Relaxed structures: Pm-3m TbMg(100) on Cmce Ga(001)

6 cells of TbMg(100) on 5 of Ga(001), with [001] along [010]; the film is strained by −0.2% and −1.8% in the plane and +1.3% along its normal. The learned potential PET-MAD placed the film on the substrate, for up to three pairs of terminations. DFT then relaxed up to 6 Å on each side of the interface, with the rest of the substrate held and the rest of the film rigid, and the same atoms of each slab alone.

The interface (60 Ga, 24 Mg and 24 Tb atoms), relaxed in r2SCAN+rVV10:
108
Lattice="-6.5138 3.8449 0 -8.9306 -7.6897 0 0 0 40.32" pbc="T T F"
Ga -9.021 -5.812 6.676
Ga -13.314 -3.145 6.651
Ga -8.922 -3.145 6.651
Ga -4.531 -3.145 6.651
Ga -11.143 -1.967 6.676
Ga -6.751 -1.967 6.676
Ga -2.36 -1.967 6.676
Ga -6.653 0.7 6.651
Ga -2.261 0.7 6.651
Ga -4.482 1.877 6.676
Ga -14.473 -4.32 8.672
Ga -10.081 -4.32 8.672
Ga -5.689 -4.32 8.672
Ga -7.811 -0.475 8.672
Ga -3.42 -0.475 8.672
Ga -10.053 -6.962 9.208
Ga -12.176 -3.117 9.208
Ga -7.784 -3.117 9.208
Ga -9.906 0.728 9.208
Ga -5.514 0.728 9.208
Ga -8.813 -5.168 10.852
Ga -10.935 -1.323 10.852
Ga -6.544 -1.323 10.852
Ga -2.152 -1.323 10.852
Ga -4.274 2.522 10.852
Ga -13.294 -2.522 11.57
Ga -8.902 -2.522 11.57
Ga -4.511 -2.522 11.57
Ga -6.633 1.323 11.57
Ga -2.241 1.323 11.57
Ga -10.037 -4.444 13.057
Ga -5.646 -4.444 13.057
Ga -7.768 -0.6 13.057
Ga -3.376 -0.6 13.057
Ga -5.498 3.245 13.057
Ga -12.03 -3.202 13.823
Ga -9.786 0.639 13.846
Ga -5.4 0.616 13.798
Ga -1.02 0.577 13.814
Ga -7.693 -3.286 13.852
Ga -8.987 -5.144 15.322
Ga -6.553 -1.333 15.287
Ga -13.277 -5.065 15.4
Ga -2.205 -1.225 15.384
Ga -10.996 -1.041 15.446
Ga -13.338 -2.336 15.873
Ga -6.719 1.286 15.938
Ga -9.059 -2.527 16.016
Ga -2.389 1.265 16.044
Ga -4.392 -2.115 16.228
Ga -7.604 -0.772 17.563
Ga -10.012 -4.637 17.652
Ga -5.54 2.705 17.743
Ga -5.772 -4.76 17.76
Ga -12.394 -3.586 18.014
Ga -9.969 0.137 18.003
Ga -1.118 0.368 18.077
Ga -7.947 -3.181 18.408
Ga -3.012 -1.225 19.013
Ga -5.738 0.399 18.953
Tb -7.789 -5.779 19.684
Tb -3.219 1.645 19.689
Tb -5.508 -2.423 19.75
Tb -10.506 -2.696 19.932
Tb -8.443 -0.109 20.391
Tb -6.832 2.861 20.467
Mg -7.897 -2.964 21.971
Mg -3.099 -1.308 22.007
Mg -5.72 0.317 21.954
Mg -9.948 -5.799 22.093
Mg -12.995 -3.941 22.059
Mg -11.412 -0.694 22.166
Tb -8.648 -0.145 23.93
Tb -7.346 -5.357 24.045
Tb -10.496 -3.285 24.009
Tb -6.793 3.016 23.962
Tb -5.475 -2.074 24.073
Tb -3.505 1.203 24.058
Mg -9.88 -5.912 25.912
Mg -13.137 -3.989 25.912
Mg -7.989 -2.708 25.912
Mg -2.841 -1.426 25.912
Mg -11.246 -0.785 25.912
Mg -6.097 0.496 25.912
Tb -7.306 -5.271 27.83
Tb -10.563 -3.349 27.83
Tb -5.415 -2.067 27.83
Tb -8.672 -0.145 27.83
Tb -3.523 1.137 27.83
Tb -6.78 3.059 27.83
Mg -9.878 -5.912 29.735
Mg -13.135 -3.99 29.735
Mg -7.987 -2.708 29.735
Mg -2.839 -1.427 29.735
Mg -11.244 -0.786 29.735
Mg -6.096 0.496 29.735
Tb -7.306 -5.274 31.674
Tb -10.563 -3.351 31.674
Tb -5.414 -2.069 31.674
Tb -8.671 -0.147 31.674
Tb -3.523 1.135 31.674
Tb -6.78 3.057 31.674
Mg -9.878 -5.914 33.654
Mg -13.135 -3.992 33.654
Mg -7.987 -2.71 33.654
Mg -2.839 -1.429 33.654
Mg -11.244 -0.788 33.654
Mg -6.096 0.494 33.654

The strained slab of Pm-3m TbMg(100) alone (24 Mg and 24 Tb atoms), relaxed in r2SCAN+rVV10:
48
Lattice="-6.5138 3.8449 0 -8.9306 -7.6897 0 0 0 26.88" pbc="T T F"
Tb -7.368 -5.297 6.758
Tb -10.625 -3.375 6.758
Tb -5.476 -2.093 6.758
Tb -8.733 -0.171 6.758
Tb -3.585 1.111 6.758
Tb -6.842 3.033 6.758
Mg -9.942 -5.939 8.59
Mg -13.199 -4.016 8.59
Mg -8.051 -2.734 8.59
Mg -2.902 -1.453 8.59
Mg -11.308 -0.812 8.59
Mg -6.159 0.47 8.59
Tb -7.368 -5.297 10.495
Tb -10.625 -3.375 10.495
Tb -5.477 -2.093 10.495
Tb -8.734 -0.171 10.495
Tb -3.585 1.111 10.495
Tb -6.842 3.033 10.495
Mg -9.942 -5.938 12.428
Mg -13.199 -4.016 12.428
Mg -8.051 -2.734 12.428
Mg -2.903 -1.453 12.428
Mg -11.308 -0.812 12.428
Mg -6.16 0.47 12.428
Tb -7.368 -5.298 14.346
Tb -10.625 -3.375 14.346
Tb -5.477 -2.094 14.346
Tb -8.734 -0.171 14.346
Tb -3.586 1.111 14.346
Tb -6.843 3.033 14.346
Mg -9.941 -5.939 16.251
Mg -13.197 -4.016 16.251
Mg -8.049 -2.735 16.251
Mg -2.901 -1.453 16.251
Mg -11.306 -0.812 16.251
Mg -6.158 0.469 16.251
Tb -7.368 -5.3 18.19
Tb -10.625 -3.377 18.19
Tb -5.477 -2.096 18.19
Tb -8.734 -0.173 18.19
Tb -3.586 1.108 18.19
Tb -6.843 3.031 18.19
Mg -9.941 -5.941 20.17
Mg -13.198 -4.018 20.17
Mg -8.05 -2.736 20.17
Mg -2.901 -1.455 20.17
Mg -11.306 -0.814 20.17
Mg -6.158 0.468 20.17

The interface (60 Ga, 24 Mg and 24 Tb atoms), relaxed in r2SCAN+rVV10:
108
Lattice="-6.5138 3.8449 0 -8.9306 -7.6897 0 0 0 40.32" pbc="T T F"
Ga -9.021 -5.812 7.021
Ga -13.314 -3.145 6.996
Ga -8.922 -3.145 6.996
Ga -4.531 -3.145 6.996
Ga -11.143 -1.967 7.021
Ga -6.751 -1.967 7.021
Ga -2.36 -1.967 7.021
Ga -6.653 0.7 6.996
Ga -2.261 0.7 6.996
Ga -4.482 1.877 7.021
Ga -14.473 -4.32 9.017
Ga -10.081 -4.32 9.017
Ga -5.689 -4.32 9.017
Ga -7.811 -0.475 9.017
Ga -3.42 -0.475 9.017
Ga -10.053 -6.962 9.553
Ga -12.176 -3.117 9.553
Ga -7.784 -3.117 9.553
Ga -9.906 0.728 9.553
Ga -5.514 0.728 9.553
Ga -8.813 -5.168 11.197
Ga -10.935 -1.323 11.197
Ga -6.544 -1.323 11.197
Ga -2.152 -1.323 11.197
Ga -4.274 2.522 11.197
Ga -13.294 -2.522 11.915
Ga -8.902 -2.522 11.915
Ga -4.511 -2.522 11.915
Ga -6.633 1.323 11.915
Ga -2.241 1.323 11.915
Ga -10.037 -4.444 13.402
Ga -5.646 -4.444 13.402
Ga -7.768 -0.6 13.402
Ga -3.376 -0.6 13.402
Ga -5.498 3.245 13.402
Ga -9.921 -7.056 14.144
Ga -9.799 0.603 14.149
Ga -12.079 -3.243 14.187
Ga -7.652 -3.192 14.195
Ga -5.396 0.629 14.183
Ga -2.121 -1.323 15.545
Ga -8.77 -5.114 15.617
Ga -10.938 -1.353 15.631
Ga -6.547 -1.256 15.718
Ga -4.297 2.527 15.706
Ga -11.12 -6.343 16.34
Ga -4.529 -2.59 16.351
Ga -13.367 -2.632 16.485
Ga -8.834 -2.407 16.503
Ga -6.646 1.347 16.461
Ga -3.455 -0.559 17.61
Ga -5.715 -4.503 17.809
Ga -10.046 -4.371 17.769
Ga -7.693 -0.575 18.136
Ga -5.469 3.2 18.132
Ga -5.444 0.657 18.764
Ga -1.324 0.671 18.794
Ga -9.949 0.877 18.782
Ga -7.781 -3.261 18.909
Ga -12.079 -3.126 18.901
Mg -7.629 1.951 19.658
Mg -7.897 -5.989 19.79
Mg -9.746 -1.663 19.795
Mg -10.691 -4.802 20.343
Mg -5.596 -3.539 20.333
Mg -3.631 -0.427 20.288
Tb -4.8 2.491 21.294
Tb -6.727 -0.744 21.359
Tb -8.315 -3.897 22.089
Tb -11.761 -2.276 22.071
Tb -1.246 0.416 22.059
Tb -9.706 0.96 22.075
Mg -4.07 -0.132 23.59
Mg -7.022 1.621 23.75
Mg -11.043 -4.774 23.774
Mg -5.79 -3.315 23.787
Mg -14.214 -2.857 23.881
Mg -9.014 -1.48 23.893
Tb -8.376 -4.072 25.712
Tb -11.633 -2.149 25.712
Tb -6.484 -0.868 25.712
Tb -1.336 0.414 25.712
Tb -9.741 1.055 25.712
Tb -4.593 2.336 25.712
Mg -10.95 -4.713 27.63
Mg -5.802 -3.431 27.63
Mg -14.207 -2.79 27.63
Mg -9.059 -1.509 27.63
Mg -3.91 -0.227 27.63
Mg -7.167 1.696 27.63
Tb -8.377 -4.071 29.553
Tb -11.634 -2.149 29.553
Tb -6.486 -0.867 29.553
Tb -1.337 0.415 29.553
Tb -9.742 1.056 29.553
Tb -4.594 2.337 29.553
Mg -10.948 -4.712 31.479
Mg -5.8 -3.43 31.479
Mg -14.205 -2.789 31.479
Mg -9.057 -1.508 31.479
Mg -3.909 -0.226 31.479
Mg -7.166 1.696 31.479
Tb -8.374 -4.073 33.347
Tb -11.631 -2.151 33.347
Tb -6.483 -0.869 33.347
Tb -1.335 0.412 33.347
Tb -9.74 1.053 33.347
Tb -4.592 2.335 33.347

The strained slab of Pm-3m TbMg(100) alone (24 Mg and 24 Tb atoms), relaxed in r2SCAN+rVV10:
48
Lattice="-6.5138 3.8449 0 -8.9306 -7.6897 0 0 0 26.88" pbc="T T F"
Mg -10.94 -4.714 6.68
Mg -5.792 -3.432 6.68
Mg -14.197 -2.791 6.68
Mg -9.049 -1.51 6.68
Mg -3.901 -0.228 6.68
Mg -7.158 1.694 6.68
Tb -8.367 -4.073 8.712
Tb -11.624 -2.151 8.712
Tb -6.475 -0.869 8.712
Tb -1.327 0.413 8.712
Tb -9.732 1.053 8.712
Tb -4.584 2.335 8.712
Mg -10.941 -4.714 10.633
Mg -5.793 -3.432 10.633
Mg -14.198 -2.791 10.633
Mg -9.05 -1.509 10.633
Mg -3.902 -0.228 10.633
Mg -7.159 1.695 10.633
Tb -8.367 -4.072 12.534
Tb -11.624 -2.15 12.534
Tb -6.476 -0.869 12.534
Tb -1.328 0.413 12.534
Tb -9.733 1.054 12.534
Tb -4.585 2.336 12.534
Mg -10.941 -4.713 14.453
Mg -5.793 -3.432 14.453
Mg -14.198 -2.791 14.453
Mg -9.05 -1.509 14.453
Mg -3.902 -0.228 14.453
Mg -7.159 1.695 14.453
Tb -8.368 -4.072 16.375
Tb -11.625 -2.149 16.375
Tb -6.477 -0.868 16.375
Tb -1.329 0.414 16.375
Tb -9.734 1.055 16.375
Tb -4.586 2.336 16.375
Mg -10.94 -4.713 18.301
Mg -5.792 -3.431 18.301
Mg -14.197 -2.79 18.301
Mg -9.048 -1.508 18.301
Mg -3.9 -0.227 18.301
Mg -7.157 1.696 18.301
Tb -8.366 -4.074 20.169
Tb -11.623 -2.151 20.169
Tb -6.474 -0.87 20.169
Tb -1.326 0.412 20.169
Tb -9.731 1.053 20.169
Tb -4.583 2.334 20.169
